Relaxed structures: amorphous SiO2/HfO2 with an oxide layer of 75% Yb and 25% Dy

Each slab has the added oxide between SiO2 below and HfO2 above. Learned potentials melted, quenched and relaxed it. DFT then relaxed only its middle, for up to 12 steps.

A slab (Dy2Hf24O108Si24Yb6), relaxed in r2SCAN:
164
Lattice="10.5 0 0 0 10.5 0 0 0 29" pbc="T T F"
O 1.267 0.123 5.408
O 0.49 7.967 5.513
O 6.557 0.323 5.603
O 2.345 2.781 5.58
O 9.202 10.196 5.649
O 3.813 0.568 5.72
O 9.549 5.747 5.901
Si 2.338 1.19 6.038
O 5.148 8.707 6.009
Si 0.176 9.542 5.981
O 1.743 5.409 6.066
O 7.135 4.186 6.226
O 4.388 4.452 6.294
Si 0.481 6.482 6.299
O 7.004 6.656 6.322
Si 5.132 10.328 6.266
Si 2.765 4.144 6.436
Si 7.849 10.387 6.534
Si 8.097 5.47 6.602
Si 6.256 7.944 6.941
Si 5.749 4.013 7.117
O 7.51 8.94 7.205
O 1.971 1.234 7.621
O 0.181 9.492 7.595
O 5.652 2.505 7.671
O 7.8 0.941 7.795
O 5.297 0.058 7.891
O 0.517 6.892 7.873
O 2.685 3.723 8.006
O 8.501 5.274 8.177
O 5.387 7.601 8.271
Si 6.307 1.23 8.443
O 5.978 4.854 8.507
Si 0.326 8.301 8.663
Si 2.272 2.344 8.751
Si 7.384 4.88 9.332
O 9.438 8.385 9.514
O 3.45 1.796 9.702
O 0.973 2.674 9.669
Si 5.226 8.179 9.778
O 1.574 8.383 9.755
O 6.325 1.25 10.037
O 4.111 9.396 10.037
O 7.546 3.463 10.111
O 6.73 8.577 10.329
O 4.139 7.117 10.507
O 7.434 5.941 10.554
Si 2.999 8.329 10.645
Si 8.321 8.749 10.684
Si 6.535 2.547 11.024
O 1.241 0.567 11.182
Si 1.026 2.131 11.201
Si 3.804 2.171 11.226
O 5.034 3.22 11.18
O 8.795 10.13 11.351
O 2.421 2.898 11.838
O 8.843 7.639 11.825
Si 8.229 6.127 11.965
Yb 0.372 9.429 12.009
O 10.291 2.607 12.099
O 2.381 8.483 12.141
O 4.073 0.945 12.224
O 9.392 5.042 12.204
O 6.98 2.14 12.479
Si 9.849 3.788 13.163
O 7.248 6.045 13.235
Yb 8.48 0.848 13.316
O 3.463 6.626 13.546
O 10.383 10.479 13.662
Si 3.886 0.624 13.827
Si 2.749 8.074 13.931
O 0.637 4.339 13.999
O 3.714 9.496 14.008
O 8.758 3.051 14.052
Yb 2.745 3.54 14.06
O 7.858 9.424 14.119
O 1.067 7.987 14.22
O 5.292 1.002 14.547
O 2.731 1.521 14.489
O 4.825 4.171 14.483
Si 7.511 6.311 14.84
Yb 6.672 2.909 14.941
O 8.911 7.104 15.132
Yb 9.748 9.126 15.053
Hf 4.4 6.01 15.211
O 6.154 7.175 15.241
Dy 6.118 9.641 15.323
O 7.781 1.049 15.517
Dy 0.666 6.042 15.519
O 7.554 4.855 15.571
O 3.14 7.725 15.619
O 2.61 4.828 15.716
O 9.527 9.714 17.108
O 9.688 5.96 17.248
O 6.848 2.822 17.259
O 4.302 6.069 17.282
O 4.29 9.836 17.253
O 4.164 2.689 17.374
O 9.383 2.746 17.368
O 1.76 9.745 17.399
O 6.946 9.664 17.353
Hf 8.255 1.017 17.502
O 1.691 2.68 17.489
O 1.701 6.376 17.474
Hf 3.007 8.082 17.65
Hf 2.992 4.366 17.746
Hf 8.235 4.459 17.715
O 7.051 6.17 17.665
Hf 3.019 0.987 17.785
Yb 8.258 7.9 17.75
Hf 0.271 2.694 18.919
Hf 5.604 2.717 18.908
Hf 0.376 9.7 18.902
Hf 5.631 9.725 18.921
O 9.737 0.899 19.017
Hf 0.359 6.185 18.978
Hf 5.594 6.199 18.965
O 4.503 7.97 19.002
O 9.813 7.949 19.122
O 4.457 0.96 19.204
O 7.004 1.002 19.234
O 4.469 4.449 19.178
O 9.696 4.455 19.218
O 1.758 0.93 19.387
O 6.999 4.348 19.386
O 1.738 4.5 19.355
O 1.811 8.033 19.384
O 6.96 8.046 19.438
O 0.61 2.718 21.034
O 5.856 2.724 21.04
O 0.601 6.222 21.038
O 5.853 6.218 21.025
O 0.603 9.712 21.04
O 5.856 9.713 21.033
O 3.134 2.716 21.233
O 8.382 2.72 21.228
O 3.127 6.218 21.226
O 8.38 6.22 21.237
O 3.131 9.716 21.228
O 8.382 9.721 21.241
Hf 2.018 0.966 21.519
Hf 7.269 0.97 21.523
Hf 2.017 4.467 21.517
Hf 7.266 4.471 21.518
Hf 2.013 7.967 21.522
Hf 7.268 7.969 21.518
Hf 4.602 2.717 22.622
Hf 9.853 2.72 22.617
Hf 4.604 6.217 22.61
Hf 9.851 6.219 22.625
Hf 4.602 9.715 22.615
Hf 9.854 9.719 22.627
O 0.647 0.969 22.99
O 3.456 0.965 23.046
O 5.895 0.967 22.991
O 0.646 4.471 22.99
O 3.455 4.469 23.043
O 5.896 4.474 22.99
O 8.704 4.468 23.047
O 0.645 7.97 23
O 3.455 7.967 23.042
O 5.895 7.964 22.986
O 8.707 0.976 23.051
O 8.704 7.97 23.052

A slab (Dy2Hf24O108Si24Yb6), relaxed in r2SCAN:
164
Lattice="10.5 0 0 0 10.5 0 0 0 29" pbc="T T F"
O 7.506 3.908 5.022
O 5.923 6.235 5.212
O 10.264 2.8 5.299
Si 8.931 3.667 5.808
Si 6.281 4.722 5.783
O 3.517 6.931 5.841
O 1.143 0.468 5.93
O 2.437 2.69 5.936
O 4.933 3.802 5.855
O 5.306 8.948 5.854
O 4.754 1.205 6.147
O 9.44 5.187 6.118
Si 5.055 7.336 6.077
Si 0.943 2.064 6.215
O 1.452 8.335 6.336
Si 3.985 2.627 6.484
O 1.377 5.684 6.661
Si 2.263 7.018 6.844
Si 4.836 10.209 6.812
Si 1.723 9.815 6.914
O 8.547 2.899 7.191
O 3.308 9.922 7.24
O 6.855 5.044 7.272
Si 10.419 5.594 7.339
O 5.298 7.05 7.665
O 0.447 2.175 7.784
O 3.798 2.827 8.089
O 10.167 6.987 8.116
O 5.816 10.239 8.118
Si 6.586 6.3 8.257
O 7.691 7.498 8.322
O 1.031 9.946 8.336
Si 9.658 3 8.369
O 2.628 7.058 8.424
O 10.247 4.505 8.522
Si 9.069 7.548 9.157
O 9.062 2.251 9.643
Si 3.928 2.467 9.72
O 6.488 5.694 9.728
O 9.587 9.012 9.714
Si 5.306 10.124 9.676
Si 0.698 9.537 9.828
O 4.297 0.888 9.924
Si 3.13 7.681 9.872
O 4.363 8.782 9.854
O 4.888 3.545 10.39
O 1.758 8.481 10.401
O 8.816 6.691 10.512
O 6.656 10.236 10.559
Dy 8.617 0.591 10.742
O 0.474 0.289 10.814
O 2.601 2.62 10.787
O 3.457 6.475 10.844
Si 7.543 5.766 10.925
O 8.133 4.33 11.326
Yb 3.571 4.585 11.659
O 6.687 6.391 12.141
Yb 1.718 1.28 12.242
O 9.224 2.265 12.577
Si 8.611 3.827 12.779
O 1.802 4.686 13.05
O 2.799 10.082 13.007
O 4.737 8.035 13.168
O 9.68 4.908 13.339
Si 6.22 7.362 13.304
O 10.421 0.175 13.413
O 7.249 8.598 13.496
O 4.443 4.032 13.574
O 7.333 3.611 13.696
Si 0.624 5.489 13.837
Si 4.067 9.421 13.782
Si 9.306 1.236 13.906
O 0.856 7.091 13.999
O 5.343 10.417 13.969
O 7.865 0.554 14.078
O 1.76 2.053 14.496
Yb 1.186 9.207 14.51
Si 6.823 9.877 14.45
O 6.156 6.399 14.646
Yb 2.83 3.913 14.922
Hf 5.982 4.375 14.872
O 9.72 2.129 15.175
O 3.413 8.95 15.211
O 0.869 4.989 15.42
O 3.417 6.053 15.5
Si 0.725 1.805 15.779
O 6.747 9.331 15.95
O 0.706 0.208 16.075
Dy 4.943 7.477 16.247
O 4.501 3.745 16.318
O 7.29 4.262 16.32
Hf 1.78 6.583 16.367
O 0.749 8.266 16.382
O 1.047 2.783 17.032
O 3.022 7.569 17.726
Hf 0.264 9.547 17.88
O 9.252 0.425 18.018
O 2.064 5.229 17.998
O 5.667 5.82 17.952
O 9.094 8.367 18.01
O 5.513 0.457 18.124
O 9.332 5.655 18.075
O 5.64 8.332 18.097
Yb 7.358 9.65 18.119
Hf 4.241 4.313 18.234
Hf 7.513 4.589 18.179
O 2.071 0.033 18.274
Hf 0.256 4.197 18.453
Yb 3.902 9.508 18.513
O 8.878 3.195 18.668
O 5.995 3.39 18.882
O 3.582 2.659 19.133
O 0.694 8.007 19.341
Hf 5.501 1.613 19.641
Hf 2.33 6.809 19.617
Hf 9.233 7.096 19.552
Hf 2.095 1.411 19.691
Hf 9.287 1.508 19.663
Hf 5.763 7.061 19.687
O 0.588 2.749 19.762
O 7.45 8.175 19.886
O 7.4 0.704 20.026
O 3.957 5.445 20.012
O 7.441 5.641 20.034
O 0.344 0.234 20.146
O 0.48 5.514 20.09
O 3.918 8.036 20.076
O 3.897 0.373 20.209
O 2.179 1.479 21.769
O 5.68 1.483 21.769
O 9.18 1.478 21.77
O 2.178 6.726 21.753
O 5.676 6.73 21.752
O 9.182 6.727 21.756
O 2.179 4.197 21.954
O 5.681 4.202 21.956
O 9.183 4.197 21.952
O 2.178 9.452 21.96
O 5.681 9.455 21.964
O 9.178 9.451 21.96
Hf 0.431 5.314 22.235
Hf 3.929 5.313 22.235
Hf 7.433 5.313 22.233
Hf 0.429 0.066 22.252
Hf 3.929 0.066 22.251
Hf 7.431 0.067 22.253
Hf 2.178 7.972 23.342
Hf 5.679 7.973 23.342
Hf 9.179 7.975 23.343
Hf 2.18 2.729 23.351
Hf 5.681 2.731 23.351
Hf 9.182 2.731 23.351
O 0.433 1.432 23.728
O 3.931 1.431 23.727
O 7.431 1.434 23.728
O 0.432 6.677 23.712
O 3.928 6.676 23.71
O 7.428 6.679 23.706
O 0.43 3.876 23.77
O 3.929 3.874 23.767
O 7.433 3.876 23.766
O 0.427 9.119 23.773
O 3.927 9.117 23.771
O 7.43 9.119 23.775

A slab (Dy2Hf24O108Si24Yb6), relaxed in r2SCAN:
164
Lattice="10.5 0 0 0 10.5 0 0 0 29" pbc="T T F"
O 0.204 5.249 5.173
O 2.096 7.242 5.306
O 9.776 2.42 5.428
O 10 7.893 5.529
O 7.37 8.236 5.511
O 7.091 1.838 5.573
O 4.869 7.239 5.642
O 8.949 10.359 5.637
Si 0.604 6.722 5.794
Si 10.411 3.842 6.01
Si 8.625 1.405 6.06
Si 8.78 8.806 6.11
O 4.255 3.054 6.178
Si 3.409 7.758 6.151
O 3.461 9.398 6.175
Si 6.324 7.329 6.364
Si 5.748 2.313 6.461
O 1.421 3.504 6.593
O 7.015 5.874 6.553
O 9.135 4.276 6.923
O 5.224 0.851 6.982
Si 2.862 2.906 7.1
Si 3.783 0.12 7.207
O 2.651 1.291 7.169
O 6.499 3.457 7.333
Si 7.624 4.631 7.377
O 0.657 6.54 7.411
O 3.221 7.095 7.629
O 8.755 1.414 7.703
O 6.136 8.044 7.827
O 8.639 8.682 7.758
Si 1.826 6.92 8.452
O 3.176 3.6 8.558
Si 7.291 8.768 8.717
O 3.758 9.966 8.668
O 7.843 4.937 8.941
O 7.026 10.352 8.965
Si 8.04 1.154 9.141
O 1.632 8.351 9.201
O 0.581 3.264 9.496
O 1.892 5.689 9.524
O 7.111 2.396 9.628
Si 1.994 4.04 9.566
Si 3.002 9.103 9.841
O 9.349 1.261 10.174
Si 7.488 3.896 10.16
O 7.569 8.072 10.164
O 3.773 7.854 10.483
Si 10.079 2.638 10.686
O 8.891 3.717 11.001
O 2.64 3.929 11.035
O 6.244 4.438 11.027
O 2.609 10.211 10.96
Yb 3.017 6.249 11.568
Si 7.942 7.839 11.754
O 9.575 7.711 11.92
O 0.57 2.562 11.966
O 7.413 6.353 12.27
Si 3.276 0.197 12.376
Si 2.089 3.062 12.353
Si 6.137 5.328 12.405
O 3.032 1.804 12.528
O 4.805 10.375 12.574
O 4.705 5.978 12.677
O 1.535 7.048 12.696
O 7.404 8.923 12.774
Si 0.079 7.455 13.164
O 2.291 4.222 13.429
O 2.328 10.025 13.531
O 6.403 4.418 13.703
O 7.897 1.453 13.839
Yb 6.49 10.445 13.839
O 9.959 6.366 14.231
O 0.117 8.776 14.19
Yb 8.291 4.834 14.536
Si 1.159 10.014 14.629
O 9.966 3.5 14.818
O 0.205 0.754 14.879
Yb 1.109 4.86 15.055
O 4.87 2.219 15.242
Dy 4.547 4.337 15.235
Hf 9.015 1.776 15.315
O 4.919 10.123 15.512
O 7.786 6.506 15.74
Yb 9.149 8.108 15.833
O 7.904 9.864 15.789
O 7.658 3.323 15.929
O 2.068 6.684 15.865
Dy 3.822 8.151 15.866
O 5.091 6.435 15.958
O 1.944 9.61 15.995
O 2.623 3.886 16.125
Si 4.645 1.036 16.25
O 3.379 1.048 17.317
Hf 6.588 6.518 17.33
O 8.459 1.362 17.446
O 5.829 1.2 17.5
O 5.502 4.4 17.457
O 0.298 4.975 17.505
O 5.617 8.533 17.524
O 0.212 8.284 17.552
Hf 7.279 10.026 17.72
O 0.73 1.271 17.774
Hf 7.21 3.135 17.836
Hf 1.574 6.585 17.792
O 8.067 8.095 17.772
Yb 1.853 3.189 17.922
O 7.886 5.036 18.025
O 2.988 8.145 18.006
Hf 1.812 10.066 18.002
O 2.887 5.313 18.551
Hf 4.561 1.282 19.232
Hf 9.792 1.37 19.185
Hf 4.562 4.616 19.228
Hf 4.592 8.492 19.239
O 8.612 10.108 19.245
O 3.424 2.894 19.31
O 8.624 3.048 19.315
Hf 9.564 4.917 19.251
Hf 9.563 8.232 19.299
O 5.473 6.557 19.388
O 3.334 10.166 19.426
O 5.935 2.955 19.638
O 5.914 10.065 19.621
O 0.564 3.113 19.695
O 0.643 6.648 19.653
O 0.62 9.981 19.657
O 8.631 6.587 19.815
O 4.749 1.307 21.315
O 10.001 1.308 21.314
O 4.749 4.808 21.316
O 10 4.807 21.311
O 4.75 8.306 21.312
O 9.999 8.313 21.313
O 2.029 1.312 21.508
O 7.278 1.305 21.513
O 2.028 4.811 21.51
O 7.276 4.804 21.51
O 2.027 8.313 21.505
O 7.277 8.309 21.511
Hf 0.914 3.061 21.796
Hf 6.162 3.054 21.799
Hf 0.914 6.562 21.793
Hf 6.163 6.556 21.798
Hf 0.911 10.062 21.794
Hf 6.163 10.057 21.799
Hf 3.497 1.308 22.899
Hf 8.751 1.306 22.901
Hf 3.5 4.809 22.901
Hf 8.751 4.806 22.897
Hf 3.497 8.31 22.896
Hf 8.75 8.309 22.899
O 2.352 3.061 23.325
O 4.794 3.057 23.273
O 7.603 3.057 23.327
O 10.045 3.06 23.269
O 2.354 6.562 23.32
O 4.796 6.561 23.273
O 7.605 6.556 23.322
O 10.046 6.561 23.267
O 2.347 10.061 23.324
O 4.788 10.057 23.267
O 7.599 10.058 23.332
O 10.041 10.062 23.269

A slab (Dy2Hf24O108Si24Yb6), relaxed in r2SCAN:
164
Lattice="10.5 0 0 0 10.5 0 0 0 29" pbc="T T F"
O 7.592 0.254 5.224
O 5.003 0.852 5.215
O 8.409 8.034 5.23
O 2.281 0.068 5.501
O 10.147 10.115 5.45
O 7.334 5.437 5.602
O 4.732 4.597 5.664
O 6.743 2.852 5.77
Si 8.635 9.6 5.752
Si 6.46 1.243 5.885
O 2.041 4.934 5.938
Si 3.574 0.929 6.013
O 3.147 2.494 5.968
O 9.927 5.965 6.035
Si 8.407 6.592 6.06
Si 6.264 4.363 6.22
Si 3.355 4.049 6.353
Si 0.918 10.482 6.399
Si 0.693 5.272 6.806
O 0.814 1.424 7.121
O 8.428 9.501 7.361
O 3.861 0.274 7.489
O 6.341 0.931 7.477
O 0.218 3.897 7.47
O 7.872 6.981 7.552
O 0.94 9.397 7.603
O 5.873 8.886 7.668
O 6.105 4.55 7.851
O 3.555 4.084 7.978
O 1.153 6.205 8.033
Si 7.405 8.448 8.057
Si 5.293 10.36 8.129
Si 0.314 2.493 8.211
O 9.287 2.164 8.605
Si 4.897 4.13 8.892
Si 0.736 9.466 9.2
O 1.525 2.627 9.264
Si 0.988 6.415 9.634
O 7.7 8.354 9.617
O 5.104 0.132 9.719
O 5.157 2.744 9.689
O 1.784 0.009 9.786
O 0.998 8.038 9.793
O 9.675 10.129 9.808
O 4.765 5.347 9.951
Si 9.356 1.429 10.15
Si 1.729 1.501 10.401
O 2.234 5.774 10.387
O 10.12 5.921 10.38
Si 4.745 1.473 10.59
Si 8.579 9.05 10.758
O 0.236 1.598 11.067
O 3.174 1.665 11.063
O 8.166 1.756 11.085
Si 3.698 5.864 11.08
O 3.917 7.479 11.415
O 9.641 8.173 11.56
O 7.605 9.853 11.648
Si 9.66 6.549 11.851
O 5.465 1.336 12.039
O 8.081 6.289 12.205
O 3.795 4.989 12.398
Si 4.326 8.07 12.868
Hf 7.899 0.837 12.993
O 0.179 6.153 12.997
O 5.929 7.845 13.023
O 4.113 9.719 13.18
Si 7.064 6.717 13.397
Si 4.862 0.68 13.472
O 6.308 5.406 13.96
O 3.382 7.418 14.027
O 6.321 0.326 14.092
O 4.05 1.895 14.144
O 8.431 2.436 14.074
Yb 4.576 4.062 14.136
O 8.872 10.049 14.066
O 0.537 1.828 14.385
Dy 1.557 6.082 14.601
O 7.777 7.35 14.736
O 2.697 4.277 15.012
Si 9.675 2.369 15.095
Yb 0.24 10.025 15.175
O 2.229 0.121 15.473
Yb 2.257 2.254 15.598
O 0.985 7.973 15.598
Yb 6.975 9.275 15.591
Yb 3.379 8.949 15.65
O 9.958 3.79 15.843
O 9.497 1.046 16.149
Yb 6.838 5.828 16.064
O 4.984 10.367 16.074
O 5.471 4.135 16.162
O 5.504 7.76 16.299
O 8.275 9.042 17.364
O 0.88 5.716 17.466
O 8.619 5.719 17.549
Dy 10.189 7.588 17.535
O 0.879 2.348 17.609
O 3.457 2.384 17.59
O 0.489 9.685 17.634
O 3.333 9.148 17.792
Hf 4.62 0.567 17.866
Hf 10.11 4.176 17.861
O 3.611 5.87 17.883
O 8.787 2.558 17.967
O 6.028 5.88 17.989
Hf 10.019 0.873 18.114
Hf 4.858 4.09 18.064
O 5.934 2.003 18.276
Hf 4.883 7.598 18.304
O 5.822 9.652 18.591
Hf 2.133 5.865 19.215
Hf 2.176 2.404 19.278
O 1.072 7.626 19.253
Hf 7.596 9.14 19.295
Hf 1.998 9.405 19.3
Hf 7.479 2.533 19.387
O 1.02 4.11 19.427
Hf 7.54 5.854 19.351
O 6.31 4.142 19.542
O 8.547 0.539 19.637
O 0.944 0.717 19.612
O 3.497 0.601 19.667
O 3.542 4.007 19.734
O 6.367 7.541 19.68
O 8.871 7.557 19.696
O 8.848 4.221 19.784
O 3.519 7.609 19.827
O 2.396 2.346 21.402
O 7.644 2.349 21.413
O 2.393 5.85 21.407
O 7.64 5.852 21.419
O 2.391 9.341 21.402
O 7.638 9.345 21.415
O 4.924 2.345 21.604
O 10.171 2.347 21.608
O 4.923 5.846 21.601
O 10.169 5.847 21.607
O 4.92 9.343 21.609
O 10.167 9.343 21.611
Hf 3.811 0.594 21.886
Hf 9.059 0.595 21.897
Hf 3.809 4.095 21.885
Hf 9.057 4.096 21.9
Hf 3.806 7.593 21.888
Hf 9.053 7.595 21.902
Hf 1.149 2.343 22.991
Hf 6.394 2.344 22.997
Hf 1.144 5.844 22.993
Hf 6.388 5.844 23
Hf 1.147 9.341 22.992
Hf 6.392 9.343 23
O 0.002 0.595 23.42
O 2.442 0.592 23.356
O 5.247 0.596 23.42
O 7.689 0.597 23.368
O 0.001 4.097 23.422
O 2.442 4.091 23.36
O 5.245 4.097 23.417
O 7.689 4.092 23.375
O 0 7.592 23.424
O 2.442 7.597 23.366
O 5.245 7.591 23.42
O 7.689 7.599 23.38

A slab (Dy2Hf24O108Si24Yb6), relaxed in r2SCAN:
164
Lattice="10.5 0 0 0 10.5 0 0 0 29" pbc="T T F"
O 1.678 7.81 5.071
O 2.26 10.498 5.303
O 1.025 2.388 5.513
O 9.948 6.637 5.536
O 1.518 5.007 5.568
O 4.038 8.484 5.723
O 7.526 5.428 5.842
Si 2.509 8.99 5.829
Si 1.042 6.544 5.852
Si 2.102 1.363 6.179
O 3.497 2.172 6.169
O 5.747 3.474 6.243
O 5.216 6.1 6.203
O 5.687 0.768 6.329
Si 0.705 3.779 6.288
O 9.637 4.157 6.262
Si 9.001 5.64 6.39
Si 6.244 4.941 6.689
Si 4.938 7.596 6.731
Si 4.978 2.168 6.783
O 6.199 8.6 7.003
O 2.074 9.091 7.381
O 1.365 6.654 7.451
Si 6.011 10.142 7.47
O 1.629 1.094 7.727
O 0.963 3.523 7.89
O 8.922 6.267 7.882
O 7.383 0.137 8.138
O 4.189 7.248 8.099
O 9.574 1.588 8.187
O 6.573 4.87 8.296
O 4.911 2.234 8.426
Si 1.471 7.997 8.377
Si 0.591 2.062 8.53
O 4.709 10.22 8.496
O 10.448 8.305 8.804
Si 8.236 1.189 9.006
O 7.377 2.54 9.06
Si 9.208 7.293 9.103
Si 4.65 1.002 9.508
O 7.809 8.021 9.527
Si 6.785 3.918 9.587
Si 3.94 7.281 9.683
O 2.429 7.929 9.706
O 0.872 2.101 10.114
O 3.268 1.078 10.325
O 3.772 5.834 10.349
O 5.281 7.93 10.339
O 8.433 0.623 10.505
O 5.472 3.845 10.528
O 7.97 4.468 10.523
O 9.661 6.488 10.453
O 5.811 0.844 10.622
Si 6.817 7.96 10.835
Si 2.207 2.074 11.059
O 2.889 3.537 11.09
Si 4.155 4.523 11.185
Si 8.612 5.64 11.381
Si 7.119 0.387 11.474
O 7.376 6.701 11.755
O 7.057 9.271 11.764
O 1.715 1.66 12.531
O 9.52 5.071 12.569
O 4.434 4.87 12.728
O 7.285 1.152 12.844
O 1.521 8.47 13.06
O 4.886 7.885 13.195
Dy 0.225 6.784 13.592
Yb 1.093 10.48 13.737
Yb 0.109 3.482 13.757
O 1.601 5.054 13.891
O 9.998 1.493 14.257
Si 4.825 4.942 14.28
O 8.752 7.356 14.343
Yb 3.232 7.96 14.289
Yb 6.5 7.738 14.374
O 6.314 5.522 14.506
Yb 8.001 1.032 14.716
O 4.636 3.457 14.93
O 10.274 9.334 14.983
O 9.82 4.674 15.24
O 3.786 5.876 15.181
O 5.322 0.872 15.25
O 7.683 9.504 15.303
O 2.429 9.813 15.407
Si 8.949 8.507 15.481
O 7.104 2.794 15.701
O 1.382 7.116 15.7
Si 5.506 2.408 15.798
Hf 1.881 5.125 15.875
O 4.774 8.477 15.909
Yb 7.861 4.919 15.981
O 1.431 3.148 16.164
O 7.308 7.097 16.486
Hf 1.013 8.938 16.718
Hf 4.447 10.279 16.706
O 9.605 8.068 16.934
O 4.971 2.261 17.314
O 10.429 0.117 17.496
Dy 4.675 6.855 17.48
O 6.06 5.12 17.579
O 2.687 0.43 17.717
Hf 1.153 1.902 17.663
O 2.848 5.458 17.66
O 9.116 5.302 17.837
O 6.138 0.097 17.886
Hf 8.22 7.14 18.226
O 1.653 8.483 18.524
O 4.315 8.925 18.558
O 9.897 2.345 18.759
O 2.118 2.826 18.993
O 6.331 7.454 18.963
Hf 5.868 1.957 19.106
O 8.366 9.004 19.097
Hf 9.514 0.218 19.3
O 7.37 3.321 19.316
Hf 9.447 4.24 19.466
Hf 2.737 4.579 19.48
Hf 6.106 4.963 19.52
Hf 6.257 9.404 19.474
Hf 2.7 9.858 19.453
O 4.681 3.443 19.648
O 0.781 5.196 19.883
O 0.915 0.378 19.981
O 4.564 0.509 20.007
O 7.596 0.71 19.973
O 8.006 5.796 20.01
O 4.314 5.936 19.965
O 2.62 4.534 21.623
O 6.122 4.534 21.625
O 9.622 4.536 21.627
O 2.622 9.784 21.612
O 6.119 9.787 21.613
O 9.622 9.79 21.611
O 2.62 1.811 21.807
O 6.121 1.811 21.81
O 9.621 1.815 21.808
O 2.622 7.058 21.818
O 6.122 7.059 21.816
O 9.622 7.061 21.807
Hf 0.87 0.696 22.094
Hf 4.37 0.695 22.093
Hf 7.871 0.697 22.093
Hf 0.87 5.944 22.107
Hf 4.371 5.944 22.108
Hf 7.872 5.943 22.109
Hf 2.621 3.277 23.203
Hf 6.121 3.276 23.205
Hf 9.621 3.277 23.206
Hf 2.622 8.533 23.199
Hf 6.122 8.533 23.199
Hf 9.622 8.531 23.194
O 0.871 2.127 23.625
O 4.369 2.128 23.623
O 7.871 2.128 23.627
O 0.872 4.57 23.579
O 4.37 4.57 23.578
O 7.87 4.57 23.581
O 0.867 7.383 23.629
O 4.372 7.383 23.632
O 7.875 7.384 23.629
O 0.87 9.822 23.565
O 4.369 9.824 23.566
O 7.868 9.823 23.562

A slab (Dy2Hf24O108Si24Yb6), relaxed in r2SCAN:
164
Lattice="10.5 0 0 0 10.5 0 0 0 29" pbc="T T F"
O 5.72 2.302 5.129
O 0.426 2.668 5.064
O 3.056 2.138 5.186
O 8.345 2.953 5.217
O 6.562 4.777 5.695
Si 6.883 3.196 5.824
Si 9.728 3.36 5.925
Si 4.426 1.811 5.977
Si 1.737 2.535 6.02
O 10.031 4.957 6.05
O 4.343 6.039 6.019
O 3.531 8.483 6.097
O 1.696 6.511 6.198
O 4.562 0.267 6.354
Si 3.181 6.99 6.599
Si 5.746 5.693 6.744
O 1.871 3.975 6.788
Si 0.891 5.282 6.89
O 1.403 1.349 7.096
O 6.633 6.939 7.232
Si 4.098 9.515 7.22
O 4.299 2.592 7.4
O 6.863 2.815 7.419
O 9.836 2.84 7.479
O 9.449 0.381 7.954
Si 0.095 1.511 8.052
O 5.412 4.876 8.105
O 5.341 8.984 8.109
Si 5.512 3.273 8.219
O 3.284 7.019 8.234
O 7.892 8.933 8.281
O 0.522 5.616 8.428
Si 6.588 8.017 8.436
O 2.936 9.624 8.372
Si 8.495 10.179 9.035
Si 2.791 8.267 9.273
O 0.561 1.657 9.61
O 1.272 7.82 9.62
O 7.369 0.702 9.688
O 5.552 2.641 9.67
Si 0.94 6.24 9.868
O 6.493 7.558 10.035
O 9.367 9.451 10.214
Si 6.297 1.549 10.587
O 10.005 6.191 10.573
O 3.657 8.247 10.589
O 2.13 5.495 10.754
Si 0.399 1.279 11.16
O 5.84 4.967 11.164
O 5.146 0.67 11.305
Yb 4.262 6.381 11.263
O 1.389 0.053 11.644
O 9.349 0.985 11.587
Si 6.872 7.903 11.629
Si 8.901 9.901 11.695
O 6.915 2.479 11.815
O 8.456 4.467 11.781
O 7.322 9.474 11.81
Si 9.259 5.863 11.933
Si 6.877 4.148 12.02
O 0.752 2.571 12.125
O 8.124 7.017 12.152
Yb 2.397 4.171 12.63
O 5.618 7.599 12.611
Si 4.483 1.093 12.744
O 3.652 2.449 12.68
O 9.582 9.383 13.018
O 10.351 5.801 13.106
O 3.744 5.621 13.19
Si 1.902 10.121 13.152
O 3.532 10.275 13.234
O 6.61 4.299 13.642
Si 0.531 2.364 13.785
O 5.645 0.92 13.895
O 1.391 8.843 13.979
O 1.197 0.846 14.063
O 9.517 1.959 14.148
Dy 7.324 2.315 14.403
O 1.309 3.586 14.406
Yb 5.435 6.044 14.467
Yb 0.262 7.058 14.677
Yb 5.245 9.349 14.762
Hf 9.852 10.311 14.782
O 6.682 7.81 15.34
O 3.933 7.71 15.413
O 9.507 8.511 15.503
O 8.085 0.39 15.602
O 9.025 5.96 16.142
O 8.09 3.056 16.32
O 5.419 5.086 16.311
O 1.585 6.57 16.263
O 0.083 0.468 16.54
O 4.875 10.306 16.55
Si 2.947 7.402 16.634
Hf 8.116 7.718 16.688
Hf 8.877 1.413 17.195
Hf 8.516 4.666 17.573
O 2.699 8.625 17.744
O 3.512 6.358 17.78
O 10.102 3.152 17.891
Dy 1.442 4.908 18.009
O 3.349 3.676 18.135
O 10.02 8.291 18.069
O 6.951 8.816 18.064
Hf 4.986 4.904 18.163
O 7.425 6.348 18.222
O 7.136 1.099 18.314
Yb 0.901 9.95 18.267
Hf 5.597 10.265 18.277
O 6.742 3.885 18.382
O 9.918 5.537 18.816
O 9.661 0.679 18.983
O 1.734 1.196 19.252
O 4.852 1.205 19.472
O 1.707 6.301 19.627
Hf 3.233 7.54 19.586
Hf 10.415 2.317 19.735
Hf 3.234 2.407 19.693
Hf 6.637 2.475 19.726
O 5.03 6.356 19.681
Hf 10.312 7.291 19.699
Hf 6.704 7.567 19.656
O 5.026 8.908 19.933
O 1.47 8.76 20.138
O 8.533 3.173 20.191
O 1.514 3.58 20.168
O 4.982 3.608 20.219
O 8.515 8.242 20.272
O 3.261 2.297 21.81
O 6.769 2.295 21.814
O 10.259 2.297 21.814
O 3.26 7.549 21.804
O 6.764 7.544 21.806
O 10.259 7.548 21.803
O 3.259 4.822 22.007
O 6.761 4.821 22.006
O 10.257 4.822 22.006
O 3.263 10.075 22
O 6.762 10.072 21.995
O 10.259 10.075 21.997
Hf 1.507 3.708 22.296
Hf 5.01 3.709 22.298
Hf 8.509 3.704 22.301
Hf 1.509 8.961 22.284
Hf 5.011 8.958 22.287
Hf 8.51 8.955 22.284
Hf 3.262 1.044 23.392
Hf 6.762 1.037 23.393
Hf 10.259 1.04 23.393
Hf 3.257 6.297 23.39
Hf 6.76 6.294 23.392
Hf 10.258 6.296 23.39
O 1.511 2.335 23.767
O 5.009 2.335 23.767
O 8.51 2.332 23.776
O 1.507 5.147 23.82
O 5.009 5.149 23.82
O 8.507 5.145 23.823
O 1.506 7.588 23.756
O 5.006 7.59 23.762
O 8.51 7.587 23.762
O 1.51 10.394 23.812
O 5.014 10.393 23.816
O 8.508 10.389 23.814
